Relaxed structures: P41212 Ti5Si4(001) on Pnma Na2S5(001)

5 cells of Ti5Si4(001) on 2 of Na2S5(001), with [2-10] along [010]; the film is strained by +1.4% and −3.7% in the plane and +0.7% along its normal. The learned potential PET-MAD placed the film on the substrate, for up to three pairs of terminations. DFT then relaxed up to 6 Å on each side of the interface, with the rest of the substrate held and the rest of the film rigid, and the same atoms of each slab alone.

The strained slab of P41212 Ti5Si4(001) alone (80 Si and 100 Ti atoms), relaxed in r2SCAN+rVV10:
180
Lattice="0 14.3853 0 -15.1466 0 0 0 0 25.6" pbc="T T F"
Si -6.603 1.341 6.92
Si -0.544 4.22 6.92
Si -9.631 7.098 6.92
Si -3.574 9.971 6.919
Si -12.661 12.851 6.92
Ti -9.08 2.044 7.619
Ti -3.021 4.922 7.619
Ti -12.109 7.799 7.619
Ti -6.05 10.675 7.62
Ti -15.138 13.553 7.619
Ti -4.061 2.111 7.67
Ti -13.149 4.989 7.67
Ti -7.089 7.866 7.671
Ti -1.032 10.743 7.67
Ti -10.119 13.62 7.67
Si -11.439 1.282 8.298
Si -5.38 4.159 8.297
Si -14.468 7.036 8.298
Si -8.41 9.912 8.298
Si -2.351 12.79 8.297
Ti -14.255 2.332 8.361
Ti -8.197 5.209 8.361
Ti -2.137 8.086 8.361
Ti -11.226 10.963 8.361
Ti -5.167 13.84 8.361
Si -7.766 0.071 8.549
Si -1.708 2.949 8.547
Si -10.796 5.826 8.547
Si -13.825 11.58 8.547
Si -4.737 8.703 8.551
Ti -2.099 0.673 9.258
Ti -11.187 3.55 9.258
Ti -5.128 6.426 9.258
Ti -14.216 9.304 9.258
Ti -8.158 12.18 9.258
Ti -6.595 2.175 9.357
Ti -0.536 5.052 9.358
Ti -9.624 7.929 9.358
Ti -3.565 10.807 9.357
Ti -12.653 13.683 9.358
Si -14.801 0.389 9.862
Si -8.743 3.266 9.861
Si -2.684 6.143 9.862
Si -11.772 9.02 9.861
Si -5.713 11.897 9.861
Si -4.415 1.111 10.006
Si -13.503 3.988 10.006
Si -7.444 6.865 10.007
Si -1.385 9.742 10.006
Si -10.473 12.619 10.006
Ti -9.586 0.721 10.346
Ti -3.527 3.598 10.346
Ti -12.615 6.475 10.346
Ti -6.557 9.352 10.346
Ti -0.498 12.229 10.346
Ti -12.592 1.67 10.741
Ti -6.533 4.547 10.741
Ti -0.475 7.425 10.741
Ti -9.563 10.301 10.741
Ti -3.504 13.179 10.741
Ti -0.378 2.618 11.188
Ti -9.466 5.495 11.188
Ti -3.408 8.372 11.188
Ti -12.496 11.249 11.188
Ti -6.437 14.126 11.188
Si -1.304 0.011 11.567
Si -10.392 2.888 11.567
Si -4.333 5.765 11.567
Si -13.421 8.643 11.567
Si -7.362 11.52 11.567
Si -5.543 2.307 11.738
Si -14.631 5.184 11.738
Si -8.572 8.061 11.739
Si -2.514 10.938 11.738
Si -11.602 13.815 11.738
Ti -7.938 2.648 12.24
Ti -1.879 5.525 12.24
Ti -10.967 8.402 12.24
Ti -4.909 11.279 12.24
Ti -13.997 14.156 12.24
Ti -3.371 1.18 12.316
Ti -12.459 4.057 12.316
Ti -6.4 6.934 12.316
Ti -0.341 9.811 12.316
Ti -9.429 12.688 12.316
Si -8.282 0.329 12.921
Si -2.223 3.206 12.921
Si -11.311 6.083 12.921
Si -5.252 8.96 12.921
Si -14.34 11.838 12.921
Si -13.73 2.059 13.077
Si -7.671 4.936 13.077
Si -1.613 7.814 13.077
Si -10.701 10.691 13.077
Si -4.642 13.568 13.077
Ti -10.963 1.193 13.46
Ti -4.905 4.07 13.46
Ti -13.993 6.947 13.46
Ti -7.934 9.824 13.46
Ti -1.875 12.701 13.46
Ti -0.906 1.142 13.832
Ti -9.994 4.019 13.832
Ti -3.935 6.896 13.832
Ti -13.023 9.773 13.832
Ti -6.965 12.65 13.832
Ti -5.995 1.091 14.221
Ti -15.083 3.969 14.221
Ti -9.024 6.846 14.221
Ti -2.966 9.723 14.221
Ti -12.054 12.6 14.221
Si -8.671 1.957 14.591
Si -2.612 4.834 14.591
Si -11.7 7.711 14.591
Si -5.642 10.588 14.591
Si -14.73 13.465 14.591
Si -3.283 0.227 14.745
Si -12.371 3.104 14.745
Si -6.312 5.981 14.745
Si -0.254 8.858 14.745
Si -9.342 11.735 14.745
Ti -13.537 1.038 15.426
Ti -2.878 2.515 15.382
Ti -7.478 3.915 15.426
Ti -11.966 5.393 15.382
Ti -1.419 6.792 15.426
Ti -5.907 8.27 15.382
Ti -10.507 9.669 15.426
Ti -14.995 11.147 15.382
Ti -4.449 12.546 15.426
Ti -8.937 14.024 15.382
Si -5.318 2.839 15.988
Si -14.406 5.716 15.988
Si -8.347 8.594 15.988
Si -2.288 11.47 15.988
Si -11.377 14.348 15.988
Si -0.494 2.253 16.122
Si -9.582 5.13 16.122
Si -3.524 8.008 16.122
Si -12.612 10.885 16.122
Si -6.553 13.762 16.122
Ti -10.451 2.541 16.36
Ti -4.393 5.418 16.36
Ti -13.48 8.295 16.36
Ti -7.422 11.172 16.36
Ti -1.363 14.049 16.36
Ti -7.511 1.6 16.914
Ti -1.453 4.477 16.914
Ti -10.541 7.354 16.914
Ti -4.482 10.232 16.914
Ti -13.57 13.108 16.914
Ti -4.501 0.647 17.217
Ti -13.589 3.525 17.217
Ti -7.53 6.402 17.217
Ti -1.472 9.279 17.217
Ti -10.56 12.156 17.217
Si -9.753 0.406 17.76
Si -14.617 0.927 17.844
Si -3.694 3.283 17.76
Si -8.559 3.804 17.844
Si -12.782 6.16 17.76
Si -2.5 6.681 17.844
Si -6.724 9.037 17.76
Si -11.588 9.559 17.844
Si -0.665 11.914 17.76
Si -5.529 12.436 17.844
Ti -12.205 0.603 18.337
Ti -6.147 3.48 18.337
Ti -0.088 6.357 18.337
Ti -9.176 9.235 18.337
Ti -3.117 12.111 18.337
Ti -1.568 2.208 18.416
Ti -10.656 5.085 18.416
Ti -4.598 7.962 18.416
Ti -13.686 10.839 18.416
Ti -7.627 13.716 18.416
Si -2.465 0.003 18.716
Si -11.553 2.88 18.716
Si -5.494 5.757 18.716
Si -14.582 8.634 18.716
Si -8.524 11.511 18.716

The interface (56 Na, 140 S, 80 Si and 100 Ti atoms), relaxed in r2SCAN+rVV10:
376
Lattice="0 14.3853 0 -15.1466 0 0 0 0 46.08" pbc="T T F"
S -9.687 10.798 6.664
S -2.113 10.798 6.664
S -13.086 1.227 7.225
S -5.513 1.227 7.225
S -13.06 5.977 7.232
S -5.487 5.977 7.232
Na -14.28 3.608 7.334
Na -6.707 3.608 7.334
S -10.63 9.111 7.398
S -3.056 9.111 7.398
S -10.608 12.501 7.39
S -3.035 12.501 7.39
Na -15.142 7.285 8.479
Na -7.568 7.285 8.479
Na -15.144 14.286 8.474
Na -7.57 14.286 8.474
S -11.794 1.854 8.691
S -4.221 1.854 8.691
S -11.761 5.331 8.683
S -4.188 5.331 8.683
S -9.783 8.681 9.245
S -2.21 8.681 9.245
S -9.78 12.893 9.253
S -2.207 12.893 9.253
Na -7.928 10.787 9.448
Na -0.354 10.787 9.448
S -8.724 3.591 9.486
S -1.151 3.591 9.486
S -12.473 3.602 9.613
S -4.9 3.602 9.613
Na -11.63 10.787 9.779
Na -4.056 10.787 9.779
S -13.529 12.854 10.146
S -5.955 12.854 10.146
S -13.533 8.72 10.154
S -5.96 8.72 10.154
S -7.94 1.919 10.446
S -0.366 1.919 10.446
S -7.939 5.27 10.44
S -0.366 5.27 10.44
Na -11.369 0.035 11.059
Na -3.796 0.035 11.059
Na -11.367 7.154 11.057
Na -3.793 7.154 11.057
S -14.796 9.1 11.738
S -7.223 9.1 11.738
S -14.789 12.477 11.733
S -7.216 12.477 11.733
S -9.14 1.488 12.056
S -1.566 1.488 12.056
S -9.135 5.698 12.052
S -1.562 5.698 12.052
Na -11.043 3.597 12.224
Na -3.47 3.597 12.224
S -10.28 10.789 12.398
S -2.707 10.789 12.398
S -14.067 10.789 12.678
S -6.493 10.789 12.678
Na -14.752 3.596 12.796
Na -7.179 3.596 12.796
S -12.899 1.467 13.023
S -5.326 1.467 13.023
S -12.899 5.726 13.023
S -5.326 5.726 13.023
S -11.049 9.109 13.331
S -3.475 9.109 13.331
S -11.049 12.469 13.331
S -3.475 12.469 13.331
Na -7.573 0 13.973
Na 0 0 13.973
Na -7.573 7.193 13.973
Na 0 7.193 13.973
S -11.671 1.916 14.615
S -4.098 1.916 14.615
S -11.671 5.276 14.615
S -4.098 5.276 14.615
S -9.821 8.66 14.923
S -2.247 8.66 14.923
S -9.821 12.918 14.923
S -2.247 12.918 14.923
Na -7.968 10.789 15.15
Na -0.395 10.789 15.15
S -8.653 3.596 15.268
S -1.08 3.596 15.268
S -12.44 3.596 15.547
S -4.867 3.596 15.547
Na -11.755 10.789 15.666
Na -4.181 10.789 15.666
S -13.607 8.66 15.893
S -6.034 8.66 15.893
S -13.607 12.918 15.893
S -6.034 12.918 15.893
S -7.885 1.916 16.2
S -0.311 1.916 16.2
S -7.885 5.276 16.2
S -0.311 5.276 16.2
Na -11.36 0 16.843
Na -3.787 0 16.843
Na -11.36 7.193 16.843
Na -3.787 7.193 16.843
S -14.835 9.109 17.485
S -7.262 9.109 17.485
S -14.835 12.469 17.485
S -7.262 12.469 17.485
S -9.113 1.467 17.793
S -1.539 1.467 17.793
S -9.113 5.726 17.793
S -1.539 5.726 17.793
Na -10.965 3.596 18.02
Na -3.392 3.596 18.02
S -10.28 10.789 18.138
S -2.707 10.789 18.138
S -14.067 10.789 18.417
S -6.493 10.789 18.417
Na -14.752 3.596 18.535
Na -7.179 3.596 18.535
S -12.899 1.467 18.762
S -5.326 1.467 18.762
S -12.899 5.726 18.762
S -5.326 5.726 18.762
S -11.049 9.109 19.07
S -3.475 9.109 19.07
S -11.049 12.469 19.07
S -3.475 12.469 19.07
Na -7.573 0 19.712
Na 0 0 19.712
Na -7.573 7.193 19.712
Na 0 7.193 19.712
S -11.671 1.916 20.355
S -4.098 1.916 20.355
S -11.671 5.276 20.355
S -4.098 5.276 20.355
S -9.821 8.66 20.663
S -2.247 8.66 20.663
S -9.821 12.918 20.663
S -2.247 12.918 20.663
Na -7.968 10.789 20.889
Na -0.395 10.789 20.889
S -8.653 3.596 21.008
S -1.08 3.596 21.008
S -5.921 12.835 21.147
S -12.443 3.609 21.298
S -4.841 3.595 21.325
Na -11.711 10.757 21.451
S -13.548 8.527 21.616
S -5.895 8.665 21.607
S -13.632 12.811 21.559
Na -3.943 10.795 21.726
S -0.349 1.891 21.94
S -7.906 5.241 21.976
S -0.29 5.241 22.013
S -8.01 1.946 22.114
Na -3.982 14.327 22.318
Na -11.558 14.319 22.491
Na -3.867 7.039 22.769
S -7.102 12.652 22.815
Na -11.166 7.722 22.956
S -14.861 9.043 23.121
S -7.016 9.297 23.217
S -14.809 12.343 23.195
S -1.752 1.232 23.303
S -9.527 1.616 23.502
S -9.227 5.723 23.506
S -1.456 5.677 23.679
S -10.149 11.267 23.684
S -6.205 11.138 23.874
Na -11.206 3.826 24.069
S -14.065 10.646 24.128
Na -14.624 3.553 24.211
S -2.808 12.243 24.358
Na -3.11 3.503 24.53
S -12.791 1.434 24.718
Na -7.702 3.525 24.659
S -5.351 5.236 24.654
Na -9.021 13.566 24.725
Na -7.322 7.053 24.931
S -4.36 13.455 24.912
S -10.633 9.839 25.045
Na -15.066 0.045 25.07
S -12.423 6.404 25.104
Na -15.081 7.388 25.388
S -2.93 10.4 25.413
S -4.537 6.798 25.809
S -8.837 9.17 26.043
Na -5.957 9.805 26.175
S -7.087 0.123 26.348
S -0.985 2.713 26.356
S -12.343 1.029 26.776
S -11.275 6.535 26.887
Na -2.462 13.232 26.905
S -14.408 12.138 27.002
S -2.202 8.166 27.119
S -3.983 1.312 27.239
S -10.017 12.758 27.223
S -13.096 4.074 27.321
Ti -9.441 7.668 27.734
Ti -12.437 13.172 27.747
Ti -6.455 1.756 27.812
S -6.381 4.16 27.78
Ti -0.308 4.422 27.795
Ti -3.205 10.293 27.771
Si -8.525 3.662 28.024
Ti -4.367 7.391 28.212
Ti -7.782 13.433 28.324
Ti -1.69 1.845 28.392
Ti -10.852 4.686 28.371
Si -13.803 0.814 28.502
Si -1.691 6.456 28.464
Si -10.917 9.584 28.482
Ti -13.495 10.422 28.453
Si -4.805 12.161 28.476
Si -6.968 8.114 28.671
Si -0.98 11.096 28.905
Si -10.192 14.219 28.894
Si -13.287 5.554 28.973
Si -4.036 2.574 29.06
Ti -7.516 5.786 29.206
Ti -11.941 7.518 29.22
Ti -4.434 0.129 29.321
Ti -14.986 13.197 29.307
Ti -1.422 8.81 29.368
Ti -5.98 10.205 29.431
Ti -10.5 11.766 29.374
Ti -8.934 1.736 29.481
Ti -13.551 3.136 29.486
Ti -2.913 4.602 29.49
Si -11.122 2.771 30.032
Si -5.048 5.74 30.024
Si -9.832 6.354 30.023
Si -14.117 8.529 30.007
Si -8.079 11.43 30.003
Si -1.998 14.265 30.013
Si -6.794 0.602 30.052
Si -0.787 3.457 30.1
Si -3.804 9.158 30.063
Si -12.844 12.117 30.123
Ti -6.023 3.144 30.399
Ti -8.994 8.887 30.366
Ti -12.066 0.228 30.461
Ti -15.139 5.96 30.509
Ti -2.922 11.702 30.455
Ti -8.942 4.062 30.844
Ti -5.889 12.665 30.835
Ti -14.971 1.177 30.853
Ti -2.822 6.916 30.888
Ti -11.965 9.825 30.902
Ti -11.865 5.011 31.296
Ti -5.796 7.866 31.329
Ti -14.855 10.761 31.312
Ti -8.804 13.624 31.31
Ti -2.747 2.062 31.355
Si -6.751 5.298 31.635
Si -12.755 2.401 31.727
Si -10.963 7.578 31.742
Si -0.641 8.166 31.694
Si -9.744 11.031 31.686
Si -3.682 13.883 31.674
Si -7.911 1.814 31.828
Si -4.907 10.414 31.819
Si -14.012 13.318 31.808
Si -1.907 4.641 31.878
Ti -7.301 10.774 32.347
Ti -5.751 0.667 32.405
Ti -10.307 2.154 32.371
Ti -14.853 3.544 32.416
Ti -4.304 5.023 32.35
Ti -8.821 6.436 32.398
Ti -13.347 7.897 32.367
Ti -2.735 9.299 32.413
Ti -11.832 12.194 32.437
Ti -1.244 13.657 32.37
Si -4.617 2.699 33.046
Si -13.7 5.575 33.035
Si -7.651 8.453 33.033
Si -1.581 11.327 33.023
Si -10.664 14.214 33.031
Si -0.946 1.547 33.182
Si -10.052 4.444 33.167
Si -3.99 7.308 33.177
Si -13.079 10.189 33.187
Si -7.013 13.061 33.169
Ti -13.361 0.691 33.568
Ti -7.303 3.568 33.568
Ti -1.244 6.445 33.568
Ti -10.332 9.322 33.568
Ti -4.273 12.199 33.568
Ti -3.307 0.63 33.953
Ti -12.395 3.507 33.953
Ti -6.336 6.384 33.953
Ti -0.277 9.261 33.953
Ti -9.365 12.138 33.953
Ti -8.389 0.594 34.335
Ti -2.33 3.471 34.335
Ti -11.418 6.348 34.335
Ti -5.36 9.225 34.335
Ti -14.448 12.102 34.335
Si -11.08 1.451 34.708
Si -5.021 4.329 34.708
Si -14.109 7.205 34.708
Si -8.051 10.083 34.708
Si -1.992 12.96 34.708
Si -14.75 2.585 34.87
Si -8.691 5.462 34.87
Si -2.632 8.339 34.87
Si -11.72 11.216 34.87
Si -5.662 14.093 34.87
Ti -0.78 0.535 35.505
Ti -5.279 1.996 35.468
Ti -9.868 3.412 35.505
Ti -14.367 4.873 35.468
Ti -3.809 6.289 35.505
Ti -8.308 7.75 35.468
Ti -12.897 9.166 35.505
Ti -2.249 10.627 35.468
Ti -6.838 12.043 35.505
Ti -11.337 13.504 35.468
Si -7.721 2.337 36.087
Si -1.662 5.214 36.087
Si -10.75 8.091 36.087
Si -4.691 10.968 36.087
Si -13.779 13.845 36.087
Si -2.898 1.762 36.213
Si -11.986 4.639 36.213
Si -5.927 7.516 36.213
Si -15.015 10.393 36.213
Si -8.956 13.27 36.213
Ti -12.836 2.031 36.543
Ti -6.777 4.908 36.543
Ti -0.719 7.785 36.543
Ti -9.807 10.662 36.543
Ti -3.748 13.54 36.543
Ti -9.943 1.099 37.003
Ti -3.884 3.976 37.003
Ti -12.972 6.853 37.003
Ti -6.913 9.73 37.003
Ti -0.855 12.607 37.003
Ti -6.967 0.16 37.534
Ti -0.908 3.037 37.534
Ti -9.996 5.914 37.534
Ti -3.938 8.791 37.534
Ti -13.026 11.668 37.534
Si -6.067 2.65 37.799
Si -0.009 5.527 37.799
Si -9.097 8.404 37.799
Si -3.038 11.281 37.799
Si -12.126 14.158 37.799
Si -1.764 0.527 37.861
Si -10.852 3.404 37.861
Si -4.794 6.281 37.861
Si -13.882 9.158 37.861
Si -7.823 12.035 37.861
Ti -14.54 0.117 38.477
Ti -8.482 2.994 38.477
Ti -2.423 5.872 38.477
Ti -11.511 8.749 38.477
Ti -5.452 11.626 38.477
Ti -3.929 1.639 38.55
Ti -13.017 4.516 38.55
Ti -6.958 7.393 38.55
Ti -0.9 10.27 38.55
Ti -9.988 13.147 38.55
Si -13.977 2.376 39.079
Si -7.918 5.253 39.079
Si -1.859 8.13 39.079
Si -10.947 11.007 39.079
Si -4.889 13.884 39.079
Ti -11.525 1.588 39.365
Ti -5.466 4.465 39.365
Ti -14.554 7.342 39.365
Ti -8.495 10.219 39.365
Ti -2.437 13.096 39.365
Si -9.03 0.823 39.481
Si -2.972 3.7 39.481
Si -12.06 6.577 39.481
Si -6.001 9.454 39.481
Si -15.089 12.332 39.481
